Relaxed surfaces of BaAcY4O8 (Pmn21)

Miller indices refer to the conventional cell with roughly a = 3.4 Å, b = 10.3 Å, c = 12.1 Å. A slab's termination, or an adsorbate's site, needn't be the most stable one. Unless it was free, the lattice is the bulk crystal's, which may come from another functional.

A (010) slab (4 Ac, 4 Ba, 32 O and 16 Y atoms), relaxed in r2SCAN:
56
Lattice="6.8748 0 0 0 12.1764 0 0 0 26.1629" pbc="T T F"
Ba 1.753 11.125 7.724
Ba 6.678 4.247 7.977
O 1.692 1.491 8.428
O 5.297 2.19 8.604
O 1.599 5.857 9.402
O 5.245 5.868 9.377
Y 3.512 1.558 9.641
Y 3.414 7.237 9.659
O 3.331 11.404 9.735
Y 0.025 1.351 9.814
Y 0.015 7.429 9.754
O 0.107 11.272 9.755
O 5.092 8.551 10.506
O 1.774 8.572 10.572
O 0.021 3.401 10.885
Y 5.115 10.775 10.91
O 3.414 3.345 11.033
Y 1.727 10.809 11.248
Y 1.709 4.739 11.339
Y 5.15 4.725 11.342
O 5.151 0.868 11.37
O 1.67 0.914 11.516
O 3.446 6.298 11.735
O 6.852 6.38 11.799
O 6.853 10.034 12.637
O 3.493 10.113 12.615
Ac 5.158 7.989 12.986
Ac 3.436 1.791 13.1
Ac 1.72 7.88 13.062
Ac 6.873 1.901 13.177
O 5.178 3.946 13.526
O 1.663 4.024 13.548
O 1.711 0.209 14.428
O 5.179 0.292 14.364
O 3.486 7.002 14.647
O 0.005 6.956 14.793
Y 0.006 10.814 14.82
Y 3.447 10.827 14.824
Y 3.429 4.721 14.915
O 1.743 9.433 15.13
Y 0.041 4.687 15.253
O 5.135 9.49 15.278
O 3.382 2.484 15.591
O 0.064 2.462 15.657
Y 5.131 7.439 16.349
Y 5.141 1.341 16.409
O 5.049 5.184 16.408
O 1.825 5.315 16.428
Y 1.742 1.149 16.504
Y 1.645 7.647 16.522
O 3.557 11.945 16.761
O 6.786 11.956 16.786
O 6.734 8.279 17.559
O 3.464 7.579 17.735
Ba 5.353 10.335 18.186
Ba 3.404 5.037 18.438

A (010) slab with Ba2 beyond the crystal's formula (4 Ac, 6 Ba, 32 O and 16 Y atoms), relaxed in r2SCAN:
58
Lattice="6.8748 0 0 0 12.1764 0 0 0 26.1629" pbc="T T F"
Ba 1.712 10.502 7.743
Ba 0.003 4.215 7.837
Ba 3.437 4.21 7.847
O 1.719 2.354 8.669
O 5.158 2.376 8.672
O 5.161 5.741 9.324
O 1.716 5.707 9.36
Y 0.014 7.302 9.708
Y 3.428 7.306 9.699
O 0.13 11.334 9.672
O 3.308 11.329 9.673
Y 3.442 1.427 9.781
Y 6.872 1.434 9.78
O 5.159 8.499 10.475
O 1.719 8.571 10.482
Y 5.158 10.743 10.867
O 3.449 3.324 11.073
O 6.864 3.32 11.1
Y 1.721 10.842 11.232
O 5.158 0.814 11.319
O 1.719 0.908 11.421
Y 1.725 4.682 11.394
Y 5.151 4.706 11.393
O 3.429 6.309 11.73
O 0.011 6.279 11.763
O 3.475 10.082 12.56
O 6.837 10.072 12.553
Ac 1.727 7.915 12.991
Ac 5.152 7.972 12.984
Ac 6.867 1.826 13.172
Ac 3.441 1.884 13.179
O 1.756 3.984 13.61
O 5.118 3.994 13.603
O 1.707 0.191 14.4
O 5.165 0.221 14.433
O 0 6.996 14.742
O 3.435 6.903 14.844
Y 3.443 10.795 14.77
Y 6.869 10.771 14.769
Y 6.873 4.754 14.931
O 1.73 9.408 15.062
O 5.144 9.413 15.089
Y 3.436 4.655 15.296
O 3.434 2.411 15.688
O 0 2.483 15.681
Y 1.721 7.522 16.383
Y 5.151 7.515 16.381
Y 1.705 1.214 16.455
Y 5.166 1.218 16.464
O 1.589 5.246 16.491
O 5.285 5.241 16.49
O 0.002 11.795 16.803
O 3.433 11.829 16.839
O 0 8.442 17.494
O 3.436 8.465 17.491
Ba 1.716 10.303 18.326
Ba 5.156 10.299 18.316
Ba 0.007 4.413 18.42

A (010) slab with Ac2Y8O16 beyond the crystal's formula (8 Ac, 6 Ba, 64 O and 32 Y atoms), relaxed in r2SCAN:
110
Lattice="6.8748 0 0 0 12.1764 0 0 0 36.3693" pbc="T T F"
Ba 0 4.141 7.82
O 1.591 2.281 8.58
O 5.283 2.282 8.58
O 1.62 5.878 9.339
O 5.255 5.878 9.339
Y 3.437 1.606 9.465
Y 0 1.349 9.699
Y 3.438 7.207 9.661
Y 0 7.375 9.752
O 0 11.316 9.78
O 3.437 11.533 9.767
O 1.78 8.542 10.491
O 5.095 8.542 10.491
Y 1.752 10.822 10.907
Y 5.123 10.822 10.907
O 0 3.347 10.98
O 3.437 3.308 11.003
Y 1.719 4.676 11.226
Y 5.155 4.676 11.226
O 1.668 0.905 11.436
O 5.207 0.905 11.435
O 3.437 6.277 11.71
O 0 6.333 11.782
O 0 9.988 12.638
O 3.438 10.064 12.626
Ac 1.724 7.999 12.948
Ac 5.151 7.999 12.948
Ac 3.437 1.766 12.976
Ac 0 1.828 13.059
O 1.717 3.95 13.457
O 5.158 3.95 13.457
O 1.715 0.244 14.377
O 5.159 0.244 14.377
Y 0 10.831 14.74
Y 0 4.742 14.809
Y 3.437 4.708 14.807
O 0 7.017 14.782
O 3.438 7 14.768
Y 3.437 10.838 14.753
O 1.723 9.48 15.312
O 5.152 9.48 15.313
O 0 2.611 15.744
O 3.437 2.605 15.745
O 1.718 5.192 16.303
O 5.157 5.192 16.303
Y 1.72 1.296 16.42
Y 5.155 1.296 16.42
Y 1.72 7.419 16.351
Y 5.155 7.419 16.351
O 0 11.93 16.785
O 3.438 11.933 16.789
O 0 8.029 17.747
O 3.437 8.028 17.747
Ba 0.001 4.239 18.215
Ba 3.437 4.241 18.216
Ba 1.718 10.327 18.155
Ba 5.157 10.33 18.153
O 1.719 1.94 18.622
O 5.156 1.94 18.623
O 1.719 5.842 19.584
O 5.156 5.845 19.58
Y 3.439 7.385 19.95
Y 6.874 7.384 19.949
Y 3.438 1.331 20.018
Y 6.874 1.331 20.019
O 0.001 11.28 20.066
O 3.436 11.28 20.066
O 1.719 8.699 20.625
O 5.156 8.694 20.624
O 3.441 3.392 21.057
O 6.871 3.392 21.057
O 1.719 0.928 21.587
O 5.156 0.912 21.602
Y 1.719 4.743 21.63
Y 5.156 4.75 21.616
Y 1.719 10.83 21.56
Y 5.156 10.796 21.562
O 0.003 6.332 21.992
O 3.434 6.332 21.992
O 0.001 10.039 22.912
O 3.436 10.039 22.912
Ac 1.719 7.916 23.31
Ac 3.443 1.911 23.422
Ac 6.869 1.911 23.422
Ac 5.156 7.854 23.393
O 1.719 3.9 23.731
O 5.156 3.976 23.743
O 1.719 0.245 24.587
O 5.156 0.189 24.659
O 0.051 6.993 24.934
O 3.387 6.993 24.934
Y -0.001 10.764 25.143
Y 3.438 10.764 25.143
O 1.719 9.435 25.389
O 5.156 9.396 25.367
Y 3.471 4.734 25.462
Y 6.841 4.734 25.462
O 3.498 2.454 25.878
O 6.814 2.454 25.878
Y 1.719 1.287 26.617
O 1.719 5.228 26.589
O 5.156 5.445 26.602
Y 5.156 1.119 26.708
Y 1.719 7.437 26.67
Y 5.156 7.695 26.905
O 0.099 11.967 27.031
O 3.339 11.967 27.031
O 0.127 8.37 27.789
O 3.31 8.37 27.789
Ba 1.718 10.229 28.549

A (010) slab with Ba4Y2O6 beyond the crystal's formula (4 Ac, 8 Ba, 38 O and 18 Y atoms), relaxed in r2SCAN:
68
Lattice="6.8748 0 0 0 12.1764 0 0 0 29.8785" pbc="T T F"
Ba 5.155 8.735 7.859
Y 1.716 7.198 8.15
O 1.72 5.17 8.203
O 0.187 8.129 9.394
O 3.246 8.134 9.384
Ba 3.446 4.215 9.658
Ba 6.864 4.216 9.651
Ba 1.716 10.384 9.792
O 5.157 2.212 10.467
O 1.72 2.253 10.465
O 1.715 5.842 11.198
O 5.16 5.843 11.166
Y 0.001 7.41 11.505
Y 3.44 7.416 11.502
Y 3.448 1.467 11.633
Y 6.867 1.473 11.638
O 0.106 11.398 11.638
O 3.333 11.394 11.639
O 5.16 8.613 12.328
O 1.717 8.71 12.272
Y 5.158 10.827 12.819
O 3.448 3.416 12.855
O 6.863 3.413 12.881
O 5.161 0.916 13.249
Y 1.724 4.774 13.2
Y 5.15 4.795 13.205
Y 1.719 10.941 13.17
O 1.715 1 13.323
O 3.427 6.394 13.611
O 0.011 6.36 13.654
O 3.466 10.118 14.475
O 6.849 10.108 14.473
Ac 1.729 7.992 14.841
Ac 5.149 8.035 14.851
Ac 3.444 1.947 15.027
Ac 6.865 1.903 15.038
O 1.745 4.02 15.406
O 5.128 4.03 15.404
O 1.708 0.272 16.224
O 5.167 0.306 16.268
O 3.433 7.005 16.629
O 0.004 7.088 16.555
Y 0 4.852 16.708
Y 3.444 10.883 16.674
Y 6.869 10.862 16.678
O 1.73 9.501 16.998
O 5.145 9.504 17.023
Y 3.435 4.739 17.06
O 3.433 2.524 17.55
O 0.001 2.622 17.607
O 1.613 5.309 18.24
O 5.261 5.306 18.239
Y 1.727 7.561 18.24
Y 5.146 7.556 18.245
Y 1.717 1.322 18.373
Y 5.154 1.328 18.377
O 0.004 11.931 18.681
O 3.433 11.931 18.712
O 3.437 8.3 19.411
O 6.874 8.341 19.414
Ba 0.003 4.296 20.086
Ba 1.73 10.304 20.228
Ba 5.148 10.304 20.221
O 1.531 2.041 20.484
O 5.347 2.046 20.494
Y 0.003 1.11 21.729
O 6.874 11.258 21.675
Ba 3.438 2.647 22.019

A (010) slab with Ba2O2 beyond the crystal's formula (2 Ac, 4 Ba, 18 O and 8 Y atoms), relaxed in r2SCAN:
32
Lattice="3.4374 0 0 0 12.1764 0 0 0 26.9067" pbc="T T F"
Ba 1.719 10.095 8.014
Ba 0 4.155 8.233
O 0 8.467 8.2
O 1.719 2.329 9.047
O 1.719 5.707 9.646
Y 0 7.353 9.997
O 0 11.298 10.056
Y 0 1.394 10.165
O 1.719 8.569 10.868
O 0 3.31 11.434
Y 1.719 10.785 11.515
Y 1.719 4.693 11.729
O 1.719 0.859 11.754
O 0 6.27 12.166
O 0 10.07 12.961
Ac 1.719 7.908 13.349
Ac 0 1.82 13.558
O 1.719 3.982 13.945
O 1.719 0.181 14.74
O 0 6.947 15.152
Y 0 10.781 15.178
Y 0 4.697 15.392
O 1.719 9.398 15.472
O 0 2.481 16.039
Y 1.719 7.482 16.741
Y 1.719 1.265 16.91
O 1.719 5.21 16.85
O 0 11.795 17.261
O 0 8.417 17.86
O 1.719 2.379 18.706
Ba 1.719 10.244 18.674
Ba 0 4.006 18.893

A (010) slab with Ba2O2 beyond the crystal's formula (4 Ac, 6 Ba, 34 O and 16 Y atoms), relaxed in r2SCAN:
60
Lattice="3.4374 0 0 0 24.3529 0 0 0 26.9067" pbc="T T F"
Ba 1.719 22.274 8.035
Ba 0 4.122 8.199
O 0 20.652 8.248
Ba 0 16.422 8.307
O 1.719 2.313 9.044
O 1.719 14.563 8.997
O 1.719 5.686 9.667
O 1.719 17.93 9.701
Y 0 7.262 10.055
Y 0 13.594 10.109
Y 0 19.571 10.065
O 0 23.471 10.098
Y 0 1.384 10.172
O 0 11.406 10.151
O 1.719 8.486 10.774
O 1.719 20.767 10.93
Y 1.719 10.778 11.297
O 0 3.301 11.444
O 0 15.545 11.381
Y 1.719 22.962 11.555
Y 1.719 4.657 11.729
O 1.719 0.869 11.77
O 1.719 13.091 11.755
Y 1.719 16.897 11.774
O 0 6.293 12.061
O 0 18.479 12.221
O 0 9.991 12.922
O 0 22.251 13.013
Ac 1.719 7.948 13.315
Ac 1.719 20.079 13.433
Ac 0 14.037 13.484
Ac 0 1.815 13.573
O 1.719 4.008 13.937
O 1.719 16.053 13.929
O 1.719 0.202 14.757
O 1.719 12.395 14.767
O 0 6.964 15.103
Y 0 10.763 15.09
O 0 19.175 15.175
Y 0 22.971 15.213
Y 0 4.713 15.396
O 1.719 9.414 15.432
Y 0 16.848 15.557
O 1.719 21.61 15.552
O 0 2.505 16.035
O 0 14.575 16.066
Y 1.719 7.501 16.715
O 1.719 17.459 16.716
O 1.719 5.24 16.836
Y 1.719 13.364 16.77
Y 1.719 19.648 16.807
Y 1.719 1.3 16.921
O 0 11.785 17.166
O 0 24.013 17.278
O 0 8.418 17.835
O 0 20.623 17.934
Ba 1.719 10.254 18.642
O 1.719 2.428 18.705
Ba 1.719 22.457 18.658
Ba 0 4.048 18.912
